Relaxed structures from a DFT study of P substituting for W at the (103)[010] symmetric tilt grain boundary in C11b WSi2

They can include metastable forms and reference structures, such as a clean host or a free molecule. Learned potentials proposed many of the starting structures, and made any amorphous part.

A slab (PSi140W69), relaxed in r2SCAN with the first 15 atoms held:
210
Lattice="8.029 -6.1993 0 8.029 6.1993 0 0 0 39.41" pbc="T T F"
Si 8.028 -5.709 20.717
W 6.422 -3.69 20.716
W 9.634 -3.69 20.716
Si 4.816 -1.646 20.717
Si 8.028 -1.646 20.717
Si 11.24 -1.646 20.717
Si 3.211 0.49 20.717
Si 6.422 0.49 20.717
Si 9.634 0.49 20.717
Si 12.845 0.49 20.717
W 4.816 2.509 20.716
W 8.028 2.509 20.716
W 11.24 2.509 20.716
Si 6.422 4.553 20.717
Si 9.634 4.553 20.717
Si 3.209 -0.508 6.494
Si 6.42 -0.508 6.494
Si 9.632 -0.508 6.494
Si 12.843 -0.508 6.494
Si 8.026 5.692 6.494
Si 6.412 -4.494 6.585
Si 9.624 -4.493 6.585
Si 4.806 1.706 6.585
Si 8.018 1.706 6.585
Si 11.229 1.706 6.585
W 4.813 -2.531 6.667
W 8.025 -2.531 6.667
W 11.236 -2.531 6.667
W 6.419 3.668 6.667
W 9.63 3.668 6.667
W 1.599 -0.009 8.549
W 4.81 -0.009 8.549
W 8.022 -0.009 8.549
W 11.234 -0.009 8.549
W 14.445 -0.009 8.549
Si 8.023 -4.151 8.562
Si 3.206 -2.097 8.56
Si 6.417 -2.097 8.56
Si 9.629 -2.097 8.56
Si 12.84 -2.097 8.56
Si 3.205 2.048 8.562
Si 6.417 2.048 8.562
Si 9.628 2.048 8.562
Si 12.84 2.048 8.562
Si 8.023 4.103 8.56
Si 8.022 -5.788 10.57
W 6.416 -3.729 10.617
W 9.628 -3.729 10.617
Si 4.811 -1.666 10.595
Si 8.022 -1.666 10.595
Si 11.234 -1.666 10.595
Si 3.205 0.411 10.57
Si 6.417 0.411 10.57
Si 9.628 0.411 10.57
Si 12.84 0.411 10.57
W 4.811 2.47 10.617
W 8.022 2.47 10.617
W 11.234 2.47 10.617
Si 6.417 4.534 10.595
Si 9.628 4.534 10.595
Si 4.811 -3.306 12.606
Si 8.022 -3.306 12.606
Si 11.234 -3.306 12.606
W 3.205 -1.244 12.619
W 6.417 -1.244 12.619
W 9.628 -1.244 12.619
W 12.84 -1.244 12.619
Si 1.599 0.816 12.619
Si 4.811 0.816 12.619
Si 8.022 0.816 12.619
Si 11.234 0.816 12.619
Si 14.445 0.816 12.619
Si 6.417 2.893 12.606
Si 9.628 2.893 12.606
W 8.022 4.956 12.619
W 8.022 -4.952 14.644
Si 6.416 -2.892 14.649
Si 9.628 -2.892 14.649
Si 1.599 -0.812 14.627
Si 4.81 -0.812 14.627
Si 8.022 -0.812 14.627
Si 11.234 -0.812 14.627
Si 14.445 -0.812 14.627
W 3.205 1.247 14.644
W 6.416 1.247 14.644
W 9.628 1.247 14.644
W 12.84 1.247 14.644
Si 4.81 3.307 14.649
Si 8.022 3.307 14.649
Si 11.234 3.307 14.649
Si 6.416 -4.521 16.651
Si 9.628 -4.521 16.651
W 4.811 -2.46 16.666
W 8.022 -2.46 16.666
W 11.234 -2.46 16.666
Si 3.205 -0.406 16.666
Si 6.416 -0.406 16.666
Si 9.628 -0.406 16.666
Si 12.84 -0.406 16.666
Si 4.81 1.678 16.651
Si 8.022 1.678 16.651
Si 11.234 1.678 16.651
W 6.417 3.739 16.666
W 9.628 3.739 16.666
Si 8.022 5.794 16.667
Si 8.023 -4.115 18.687
Si 3.205 -2.034 18.689
Si 6.416 -2.034 18.689
Si 9.629 -2.034 18.689
Si 12.84 -2.034 18.689
W 1.594 0.023 18.678
W 4.806 0.023 18.677
W 8.018 0.023 18.678
W 11.229 0.023 18.677
W 14.441 0.023 18.678
Si 3.205 2.085 18.687
Si 6.417 2.084 18.688
Si 9.629 2.084 18.687
Si 12.84 2.085 18.687
Si 8.023 4.166 18.689
Si 8.033 -4.115 22.747
Si 3.216 -2.035 22.745
Si 6.429 -2.034 22.745
Si 9.639 -2.034 22.745
Si 12.85 -2.035 22.746
Si 3.216 2.084 22.747
Si 6.428 2.083 22.747
Si 9.639 2.083 22.746
Si 12.85 2.084 22.746
Si 8.033 4.164 22.744
W 1.614 0.023 22.755
W 4.827 0.022 22.755
W 8.037 0.022 22.757
W 11.248 0.022 22.754
W 14.461 0.023 22.755
Si 6.427 -4.521 24.781
Si 9.64 -4.518 24.78
W 4.823 -2.46 24.765
W 8.034 -2.459 24.771
W 11.243 -2.46 24.767
Si 3.216 -0.405 24.766
Si 6.429 -0.405 24.769
Si 9.64 -0.405 24.769
Si 12.849 -0.406 24.767
Si 4.825 1.679 24.784
Si 8.034 1.678 24.785
Si 11.242 1.678 24.783
W 6.429 3.737 24.764
W 9.639 3.737 24.764
Si 8.034 5.794 24.764
W 8.036 -4.948 26.788
Si 6.43 -2.89 26.786
Si 9.64 -2.885 26.794
Si 1.608 -0.819 26.802
Si 4.825 -0.813 26.804
Si 8.036 -0.81 26.813
Si 11.241 -0.811 26.81
Si 14.459 -0.819 26.8
W 6.432 1.243 26.796
W 9.637 1.242 26.799
W 12.85 1.247 26.783
W 3.212 1.252 26.786
Si 4.823 3.303 26.786
Si 8.035 3.303 26.788
Si 11.243 3.306 26.784
Si 4.818 -3.295 28.815
Si 8.035 -3.302 28.833
Si 11.241 -3.289 28.833
W 3.214 -1.238 28.779
W 6.445 -1.225 28.821
W 9.622 -1.224 28.846
W 12.85 -1.246 28.783
Si 1.611 0.829 28.806
Si 4.804 0.821 28.804
Si 8.045 0.826 28.846
Si 11.241 0.819 28.826
Si 14.46 0.821 28.795
Si 6.434 2.89 28.843
W 8.035 4.937 28.795
Si 9.639 2.89 28.852
Si 8.032 -5.785 30.812
W 6.432 -3.739 30.805
Si 4.816 -1.688 30.839
Si 11.253 -1.669 30.847
Si 3.188 0.394 30.837
Si 6.395 0.433 30.816
Si 12.867 0.391 30.809
W 4.833 2.453 30.822
W 11.27 2.487 30.822
Si 6.409 4.536 30.841
Si 9.647 4.552 30.83
W 9.634 -3.694 30.856
Si 7.994 -1.717 30.879
Si 9.69 0.441 30.925
W 8.04 2.469 30.933
W 4.797 -0.066 32.712
W 1.545 -0.012 32.721
W 14.485 -0.026 32.71
W 11.323 -0.044 32.753
Si 8.023 4.215 32.778
Si 8.004 -4.089 32.939
Si 3.071 -1.987 32.853
Si 12.951 -1.983 32.917
P 7.355 -0.31 32.857
Si 12.885 1.899 32.909
Si 6.137 -2.319 32.997
Si 10.098 -2.226 33.027
Si 3.204 1.885 32.959
Si 9.868 2.023 32.952
Si 6.055 2.121 33.058

A slab (PSi140W69), relaxed in r2SCAN with the first 15 atoms held:
210
Lattice="8.029 -6.1993 0 8.029 6.1993 0 0 0 39.41" pbc="T T F"
Si 8.028 -5.709 20.717
W 6.422 -3.69 20.716
W 9.634 -3.69 20.716
Si 4.816 -1.646 20.717
Si 8.028 -1.646 20.717
Si 11.24 -1.646 20.717
Si 3.211 0.49 20.717
Si 6.422 0.49 20.717
Si 9.634 0.49 20.717
Si 12.845 0.49 20.717
W 4.816 2.509 20.716
W 8.028 2.509 20.716
W 11.24 2.509 20.716
Si 6.422 4.553 20.717
Si 9.634 4.553 20.717
Si 3.213 -0.508 6.494
Si 6.424 -0.507 6.494
Si 9.636 -0.507 6.494
Si 12.847 -0.508 6.494
Si 8.03 5.692 6.494
Si 6.417 -4.493 6.584
Si 9.628 -4.493 6.585
Si 4.811 1.706 6.584
Si 8.022 1.706 6.585
Si 11.234 1.706 6.584
W 4.817 -2.531 6.667
W 8.029 -2.531 6.667
W 11.241 -2.531 6.667
W 6.423 3.668 6.667
W 9.635 3.668 6.667
W 1.603 -0.009 8.548
W 4.815 -0.009 8.548
W 8.026 -0.009 8.548
W 11.238 -0.009 8.548
W 14.449 -0.009 8.548
Si 8.027 -4.151 8.562
Si 3.21 -2.096 8.559
Si 6.422 -2.096 8.559
Si 9.633 -2.096 8.559
Si 12.845 -2.096 8.559
Si 3.21 2.048 8.562
Si 6.421 2.048 8.562
Si 9.633 2.048 8.562
Si 12.844 2.048 8.562
Si 8.027 4.103 8.559
Si 8.027 -5.788 10.57
W 6.421 -3.729 10.617
W 9.632 -3.729 10.617
Si 4.815 -1.665 10.594
Si 8.027 -1.665 10.594
Si 11.238 -1.665 10.594
Si 3.209 0.411 10.57
Si 6.421 0.411 10.57
Si 9.632 0.411 10.57
Si 12.844 0.411 10.57
W 4.815 2.471 10.617
W 8.026 2.471 10.617
W 11.238 2.471 10.617
Si 6.421 4.534 10.594
Si 9.632 4.534 10.594
Si 4.815 -3.306 12.606
Si 8.027 -3.306 12.606
Si 11.238 -3.306 12.606
W 3.209 -1.243 12.619
W 6.421 -1.243 12.619
W 9.632 -1.243 12.619
W 12.844 -1.243 12.619
Si 1.603 0.816 12.619
Si 4.815 0.816 12.619
Si 8.027 0.816 12.619
Si 11.238 0.816 12.619
Si 14.45 0.816 12.619
Si 6.421 2.893 12.606
Si 9.633 2.893 12.606
W 8.027 4.956 12.619
W 8.026 -4.952 14.644
Si 6.421 -2.892 14.649
Si 9.632 -2.892 14.649
Si 1.603 -0.812 14.627
Si 4.815 -0.812 14.627
Si 8.026 -0.812 14.627
Si 11.238 -0.812 14.627
Si 14.45 -0.812 14.627
W 3.209 1.247 14.644
W 6.421 1.247 14.644
W 9.632 1.247 14.644
W 12.844 1.247 14.644
Si 4.815 3.307 14.649
Si 8.026 3.307 14.649
Si 11.238 3.307 14.649
Si 6.421 -4.521 16.651
Si 9.632 -4.521 16.651
W 4.815 -2.46 16.666
W 8.026 -2.46 16.666
W 11.238 -2.46 16.666
Si 3.209 -0.405 16.666
Si 6.421 -0.406 16.666
Si 9.632 -0.406 16.666
Si 12.844 -0.405 16.666
Si 4.815 1.678 16.651
Si 8.027 1.678 16.651
Si 11.238 1.678 16.651
W 6.421 3.739 16.666
W 9.632 3.739 16.666
Si 8.026 5.794 16.666
Si 8.027 -4.115 18.687
Si 3.209 -2.034 18.689
Si 6.42 -2.033 18.689
Si 9.633 -2.033 18.689
Si 12.844 -2.034 18.689
W 1.602 0.023 18.678
W 4.813 0.023 18.677
W 8.025 0.023 18.679
W 11.237 0.023 18.677
W 14.449 0.023 18.678
Si 3.209 2.084 18.687
Si 6.421 2.084 18.687
Si 9.633 2.084 18.687
Si 12.844 2.084 18.687
Si 8.027 4.166 18.689
Si 8.028 -4.115 22.745
Si 3.21 -2.036 22.745
Si 6.423 -2.035 22.745
Si 9.634 -2.034 22.744
Si 12.846 -2.035 22.745
Si 3.212 2.084 22.746
Si 6.423 2.083 22.747
Si 9.634 2.083 22.747
Si 12.845 2.083 22.746
Si 8.028 4.164 22.745
W 1.605 0.022 22.755
W 4.818 0.022 22.756
W 8.029 0.022 22.759
W 11.239 0.022 22.755
W 14.453 0.022 22.756
Si 6.422 -4.523 24.781
Si 9.631 -4.519 24.778
W 4.816 -2.461 24.765
W 8.03 -2.459 24.77
W 11.238 -2.46 24.768
Si 3.208 -0.406 24.764
Si 6.423 -0.406 24.767
Si 9.635 -0.405 24.769
Si 12.845 -0.407 24.767
Si 4.819 1.679 24.783
Si 8.029 1.678 24.786
Si 11.238 1.678 24.785
W 6.424 3.736 24.766
W 9.633 3.735 24.767
Si 8.029 5.792 24.765
W 8.031 -4.953 26.792
Si 6.423 -2.895 26.781
Si 9.634 -2.888 26.791
Si 1.601 -0.821 26.806
Si 4.812 -0.817 26.797
Si 8.031 -0.815 26.81
Si 11.241 -0.812 26.808
Si 14.454 -0.822 26.804
W 6.43 1.244 26.802
W 9.627 1.241 26.808
W 12.847 1.246 26.784
W 3.203 1.251 26.78
Si 4.819 3.302 26.787
Si 8.03 3.303 26.792
Si 11.234 3.302 26.788
Si 4.816 -3.293 28.817
Si 8.029 -3.306 28.832
Si 11.235 -3.288 28.831
W 3.206 -1.241 28.783
W 6.427 -1.229 28.797
W 9.625 -1.226 28.843
W 12.851 -1.246 28.785
Si 1.607 0.825 28.812
Si 4.77 0.829 28.773
Si 8.039 0.816 28.842
Si 11.247 0.818 28.82
Si 14.455 0.825 28.801
W 8.028 4.929 28.81
Si 6.431 2.889 28.852
Si 9.63 2.887 28.864
Si 6.281 0.415 30.723
Si 8.032 -5.778 30.82
W 6.434 -3.716 30.819
Si 8.008 -1.7 30.834
Si 12.874 0.401 30.814
W 4.831 2.454 30.816
W 11.25 2.478 30.81
Si 6.408 4.536 30.849
W 9.628 -3.696 30.856
Si 4.814 -1.704 30.851
Si 11.253 -1.68 30.86
Si 3.189 0.385 30.851
Si 9.74 0.414 30.915
Si 9.643 4.538 30.852
W 8.019 2.384 31.051
P 7.604 0.045 32.536
W 4.851 -0.064 32.718
W 1.539 -0.005 32.718
W 14.496 -0.012 32.717
W 11.351 -0.051 32.759
Si 8.017 4.225 32.817
Si 3.088 -1.967 32.89
Si 12.969 -1.971 32.935
Si 7.993 -4.014 32.956
Si 3.214 1.87 32.963
Si 12.881 1.899 32.95
Si 10.006 2.071 33.035
Si 6.062 -2.32 33.082
Si 10.116 -2.252 33.061
Si 6.032 2.146 33.065

A slab (PSi140W69), relaxed in r2SCAN with the first 15 atoms held:
210
Lattice="8.029 -6.1993 0 8.029 6.1993 0 0 0 39.41" pbc="T T F"
Si 8.028 -5.709 20.717
W 6.422 -3.69 20.716
W 9.634 -3.69 20.716
Si 4.816 -1.646 20.717
Si 8.028 -1.646 20.717
Si 11.24 -1.646 20.717
Si 3.211 0.49 20.717
Si 6.422 0.49 20.717
Si 9.634 0.49 20.717
Si 12.845 0.49 20.717
W 4.816 2.509 20.716
W 8.028 2.509 20.716
W 11.24 2.509 20.716
Si 6.422 4.553 20.717
Si 9.634 4.553 20.717
P 8.044 -0.767 4.831
Si 3.201 -0.495 6.475
Si 6.424 -0.529 6.466
Si 9.646 -0.528 6.471
Si 12.871 -0.497 6.472
Si 8.03 5.685 6.511
Si 6.404 -4.501 6.584
Si 9.651 -4.497 6.589
W 8.031 -2.522 6.627
Si 4.812 1.73 6.576
Si 8.03 1.691 6.565
Si 11.245 1.737 6.58
W 4.823 -2.499 6.68
W 11.242 -2.5 6.679
W 6.421 3.655 6.667
W 9.643 3.658 6.666
W 4.821 0 8.533
W 8.031 -0.028 8.535
W 11.241 0.001 8.529
Si 8.03 -4.173 8.567
Si 3.204 -2.086 8.564
Si 6.428 -2.101 8.564
Si 9.634 -2.102 8.562
Si 12.858 -2.088 8.563
W 1.613 -0.012 8.56
W 14.448 -0.013 8.56
Si 6.423 2.045 8.564
Si 9.639 2.047 8.565
Si 3.211 2.052 8.565
Si 12.853 2.053 8.565
Si 8.03 4.096 8.559
Si 8.031 -5.791 10.575
W 6.424 -3.729 10.619
W 9.637 -3.729 10.618
Si 4.821 -1.666 10.595
Si 8.031 -1.673 10.594
Si 11.241 -1.666 10.594
Si 3.216 0.41 10.571
Si 6.424 0.411 10.565
Si 9.637 0.411 10.564
Si 12.845 0.41 10.57
W 4.818 2.469 10.618
W 8.031 2.465 10.617
W 11.242 2.469 10.618
Si 6.424 4.532 10.597
Si 9.637 4.533 10.597
Si 4.817 -3.305 12.608
Si 8.03 -3.306 12.607
Si 11.244 -3.305 12.608
W 3.214 -1.243 12.618
W 6.426 -1.244 12.619
W 9.636 -1.244 12.618
W 12.847 -1.243 12.618
Si 1.608 0.815 12.62
Si 4.82 0.816 12.619
Si 8.031 0.813 12.617
Si 11.241 0.816 12.619
Si 14.453 0.815 12.62
Si 6.426 2.892 12.607
Si 9.635 2.892 12.607
W 8.031 4.954 12.62
W 8.03 -4.952 14.644
Si 6.424 -2.892 14.649
Si 9.636 -2.892 14.649
Si 1.608 -0.811 14.628
Si 4.82 -0.811 14.627
Si 8.03 -0.812 14.627
Si 11.241 -0.811 14.627
Si 14.453 -0.811 14.628
W 3.213 1.248 14.644
W 6.425 1.247 14.644
W 9.636 1.247 14.644
W 12.847 1.248 14.644
Si 4.819 3.308 14.65
Si 8.03 3.308 14.65
Si 11.241 3.308 14.649
Si 6.424 -4.521 16.652
Si 9.636 -4.521 16.652
W 4.818 -2.46 16.666
W 8.03 -2.46 16.666
W 11.242 -2.46 16.666
Si 3.213 -0.405 16.667
Si 6.424 -0.406 16.667
Si 9.636 -0.406 16.667
Si 12.847 -0.405 16.667
Si 4.819 1.678 16.651
Si 8.03 1.678 16.652
Si 11.241 1.678 16.651
W 6.424 3.74 16.666
W 9.636 3.74 16.666
Si 8.03 5.794 16.667
Si 8.03 -4.114 18.688
Si 3.213 -2.033 18.69
Si 6.424 -2.033 18.69
Si 9.636 -2.033 18.69
Si 12.847 -2.033 18.69
W 1.608 0.023 18.678
W 4.819 0.023 18.677
W 8.031 0.023 18.678
W 11.242 0.024 18.677
W 14.454 0.023 18.678
Si 3.212 2.085 18.688
Si 6.424 2.085 18.688
Si 9.636 2.085 18.688
Si 12.847 2.085 18.688
Si 8.03 4.166 18.69
Si 8.026 -4.115 22.748
Si 3.209 -2.035 22.746
Si 6.421 -2.034 22.746
Si 9.631 -2.034 22.746
Si 12.843 -2.035 22.746
Si 3.209 2.084 22.748
Si 6.421 2.084 22.747
Si 9.632 2.084 22.747
Si 12.843 2.084 22.748
Si 8.026 4.164 22.745
W 1.601 0.023 22.753
W 4.814 0.022 22.752
W 8.025 0.022 22.755
W 11.235 0.023 22.753
W 14.448 0.023 22.753
Si 6.418 -4.519 24.783
Si 9.635 -4.519 24.783
W 4.815 -2.459 24.764
W 8.026 -2.458 24.768
W 11.238 -2.459 24.764
Si 3.211 -0.404 24.767
Si 6.421 -0.405 24.77
Si 9.632 -0.405 24.77
Si 12.842 -0.404 24.767
Si 4.818 1.679 24.785
Si 8.027 1.679 24.785
Si 11.235 1.679 24.785
W 6.422 3.738 24.762
W 9.632 3.739 24.762
Si 8.027 5.796 24.765
W 8.027 -4.944 26.786
Si 6.421 -2.886 26.791
Si 9.632 -2.886 26.791
Si 1.602 -0.816 26.801
Si 4.821 -0.809 26.809
Si 8.026 -0.809 26.811
Si 11.232 -0.809 26.809
Si 14.451 -0.816 26.8
W 6.426 1.245 26.796
W 9.627 1.245 26.795
W 3.211 1.252 26.786
W 12.841 1.252 26.786
Si 4.817 3.306 26.787
Si 8.027 3.306 26.79
Si 11.236 3.306 26.787
Si 4.809 -3.291 28.824
Si 8.026 -3.281 28.837
Si 11.245 -3.291 28.823
W 3.207 -1.233 28.778
W 6.431 -1.23 28.82
W 9.622 -1.23 28.82
W 12.846 -1.234 28.778
Si 1.604 0.831 28.798
Si 4.836 0.817 28.838
Si 11.217 0.817 28.839
Si 14.45 0.831 28.798
Si 6.427 2.887 28.849
Si 9.627 2.887 28.849
W 8.027 4.952 28.79
Si 8.026 0.822 28.852
Si 8.027 -5.779 30.816
W 6.434 -3.707 30.831
W 9.621 -3.707 30.831
Si 4.798 -1.663 30.844
Si 11.254 -1.664 30.845
Si 3.209 0.413 30.816
Si 12.844 0.413 30.816
W 4.809 2.484 30.826
W 11.245 2.484 30.826
Si 6.406 4.558 30.823
Si 9.648 4.557 30.823
Si 8.026 -1.676 30.902
W 8.027 2.478 30.917
Si 6.494 0.378 30.992
Si 9.559 0.377 30.993
W 1.581 -0.004 32.709
W 14.474 -0.002 32.709
W 4.742 -0.037 32.754
W 11.314 -0.036 32.753
Si 8.027 4.238 32.757
Si 8.03 -4.055 32.903
Si 6.18 -2.131 32.922
Si 9.88 -2.137 32.928
Si 3.078 -2.016 32.852
Si 12.974 -2.015 32.851
Si 3.184 1.979 32.906
Si 6.245 2.006 32.931
Si 9.811 2.004 32.934
Si 12.869 1.981 32.904
